Relaxed structures: Im-3m W(110) on I4mm Pb2ZrTiO6(110) [perovskite (100)]

9 cells of W(110) on 2 of Pb2ZrTiO6(110), with [1-12] along [1-10]; the film is strained by +3.9% and +1.0% in the plane and −1.7% along its normal. The learned potential PET-MAD placed the film on the substrate, for up to three pairs of terminations. DFT then relaxed up to 6 Å on each side of the interface, with the rest of the substrate held and the rest of the film rigid, and the same atoms of each slab alone.

The strained slab of Im-3m W(110) alone (W54), relaxed in r2SCAN+rVV10:
54
Lattice="5.5953 5.7694 0 -5.9489 5.7694 0 0 0 24" pbc="T T F"
W 1.26 2.426 6.602
W -0.723 4.348 6.602
W 1.803 5.631 6.602
W -2.706 6.272 6.602
W 4.329 6.912 6.602
W -0.18 7.553 6.602
W 2.346 8.836 6.602
W -2.163 9.477 6.602
W 0.363 10.759 6.602
W -0.995 2.747 8.706
W 1.531 4.029 8.706
W -2.978 4.67 8.706
W 4.057 5.311 8.706
W -0.452 5.952 8.706
W -4.961 6.593 8.706
W 2.074 7.234 8.706
W -2.435 7.875 8.706
W 0.091 9.157 8.706
W 1.26 2.426 10.914
W -0.723 4.349 10.914
W 1.803 5.631 10.914
W -2.706 6.272 10.914
W 4.329 6.913 10.914
W -0.18 7.554 10.914
W 2.346 8.836 10.914
W -2.163 9.477 10.914
W 0.363 10.759 10.914
W -0.994 2.747 13.1
W 1.532 4.029 13.1
W -2.977 4.67 13.1
W 4.058 5.311 13.1
W -0.451 5.952 13.1
W -4.96 6.593 13.1
W 2.075 7.234 13.1
W -2.434 7.875 13.1
W 0.092 9.157 13.1
W 1.26 2.425 15.294
W -0.723 4.348 15.294
W 1.803 5.63 15.294
W -2.706 6.271 15.294
W 4.329 6.912 15.294
W -0.18 7.553 15.294
W 2.346 8.835 15.294
W -2.163 9.476 15.294
W 0.363 10.759 15.294
W -0.998 2.747 17.397
W 1.528 4.029 17.397
W -2.981 4.67 17.397
W 4.054 5.311 17.397
W -0.455 5.952 17.397
W -4.964 6.593 17.397
W 2.071 7.234 17.397
W -2.438 7.875 17.397
W 0.089 9.157 17.397

The interface (O60Pb20Ti10W54Zr10), relaxed in r2SCAN+rVV10:
154
Lattice="5.5953 5.7694 0 -5.9489 5.7694 0 0 0 44.8" pbc="T T F"
O 0.216 2.483 6.784
O -2.659 5.479 6.792
O 0.097 5.491 6.849
O 3.113 5.479 6.792
O 0.039 8.253 6.784
O -0.08 11.26 6.849
O -2.594 2.519 6.871
Zr -4.258 4.131 6.867
Zr 1.514 4.131 6.867
O -2.771 8.288 6.871
Ti -1.272 1.241 6.968
Ti -1.449 7.011 6.968
Pb -1.467 4.229 8.636
Pb -1.644 9.998 8.636
Pb -4.43 7.129 8.66
Pb 1.342 7.129 8.66
O -1.112 1.079 8.763
O 1.671 3.965 8.815
O -1.289 6.848 8.763
O 1.494 9.734 8.815
O 0.354 2.541 10.833
Ti 1.515 4.126 10.835
O -2.693 5.32 10.829
O 3.079 5.32 10.829
O -5.551 5.396 10.819
O 0.221 5.396 10.819
Zr -1.466 7.015 10.844
Zr 4.306 7.015 10.844
O 0.177 8.31 10.833
O -2.873 8.36 10.795
O 2.899 8.36 10.795
Ti 1.338 9.896 10.835
O -4.056 3.934 12.76
O 1.716 3.933 12.76
Pb -1.526 4.279 12.819
Pb -4.501 7.164 12.819
Pb 1.271 7.164 12.819
Pb -1.703 10.049 12.819
O -1.081 1.049 12.878
O -1.258 6.818 12.878
Ti -1.277 1.239 14.828
O 0.276 2.449 14.828
O -2.594 2.515 14.828
Zr -4.265 4.136 14.828
Zr 1.508 4.136 14.828
O -2.616 5.418 14.828
O 3.156 5.418 14.828
O -5.667 5.496 14.828
O 0.105 5.496 14.828
Ti -1.454 7.008 14.828
O 0.1 8.218 14.828
O -2.77 8.285 14.828
O -1.081 1.049 16.779
Pb -1.526 4.279 16.838
O -1.258 6.818 16.779
Pb -4.501 7.164 16.838
Pb 1.271 7.164 16.838
Pb -1.703 10.049 16.838
O -4.056 3.934 16.896
O 1.716 3.933 16.896
Zr -1.29 1.251 18.847
O 0.358 2.534 18.847
O -2.692 2.611 18.847
Ti -4.252 4.124 18.847
Ti 1.52 4.124 18.847
O -2.698 5.334 18.847
O 3.074 5.334 18.847
O -5.568 5.4 18.847
O 0.204 5.4 18.847
Zr -1.467 7.021 18.847
O 0.182 8.303 18.847
O -2.869 8.38 18.847
O 1.589 3.904 20.818
O -4.082 4.026 20.79
Pb -1.45 4.211 20.811
Pb -4.501 7.058 20.779
Pb 1.338 7.181 20.819
Pb -1.647 10.052 20.827
O -0.966 1.133 20.917
O -1.262 6.696 20.893
O -2.555 2.61 22.605
O 3.114 5.486 22.599
O -2.812 8.239 22.616
O 0.046 8.244 22.553
Ti -1.465 7.003 22.754
Zr 1.625 4.085 22.872
O -2.675 5.491 22.913
O -5.568 5.623 22.912
Ti 4.239 6.997 22.943
Zr 1.369 9.863 22.861
O 0.005 5.308 22.964
O 0.199 2.523 23.265
Pb -1.292 3.962 24.598
Pb 1.345 6.863 24.676
Pb -4.306 7.081 24.662
Pb -1.35 9.86 24.674
O 2.253 3.791 24.929
O 3.828 7.029 24.852
O -1.287 7.474 24.91
O 1.397 9.181 24.924
W -1.247 7.533 26.886
W 2.658 3.788 27.032
W 3.418 7.045 27
W 1.367 9.063 26.957
W 0.231 2.533 27.288
W -1.747 4.46 27.271
W 0.786 5.715 27.259
W -3.72 6.371 27.261
W -0.668 10.887 27.27
W -0.048 0.936 29.345
W -2.05 2.838 29.313
W 0.528 4.131 29.346
W -4.002 4.772 29.34
W 3.038 5.418 29.294
W -1.466 6.063 29.341
W 1.055 7.361 29.25
W -3.415 7.99 29.308
W -0.932 9.242 29.256
W 0.242 2.532 31.508
W 2.778 3.82 31.497
W -1.741 4.455 31.511
W 0.792 5.749 31.507
W -3.729 6.378 31.512
W 3.297 7.015 31.496
W -1.189 7.662 31.502
W 1.318 8.941 31.503
W -0.664 10.853 31.506
W -0.031 0.93 33.694
W -2.014 2.853 33.694
W 0.512 4.135 33.694
W -3.997 4.776 33.694
W 3.038 5.417 33.694
W -1.471 6.058 33.694
W 1.055 7.34 33.694
W -3.454 7.981 33.694
W -0.928 9.263 33.694
W 0.24 2.531 35.888
W 2.766 3.813 35.888
W -1.743 4.454 35.888
W 0.783 5.736 35.888
W -3.726 6.377 35.888
W 3.31 7.018 35.888
W -1.2 7.659 35.888
W 1.327 8.941 35.888
W -0.656 10.865 35.888
W -0.034 0.93 37.991
W -2.017 2.853 37.991
W 0.509 4.135 37.991
W -4 4.776 37.991
W 3.035 5.417 37.991
W -1.474 6.058 37.991
W 1.052 7.34 37.991
W -3.457 7.981 37.991
W -0.931 9.264 37.991
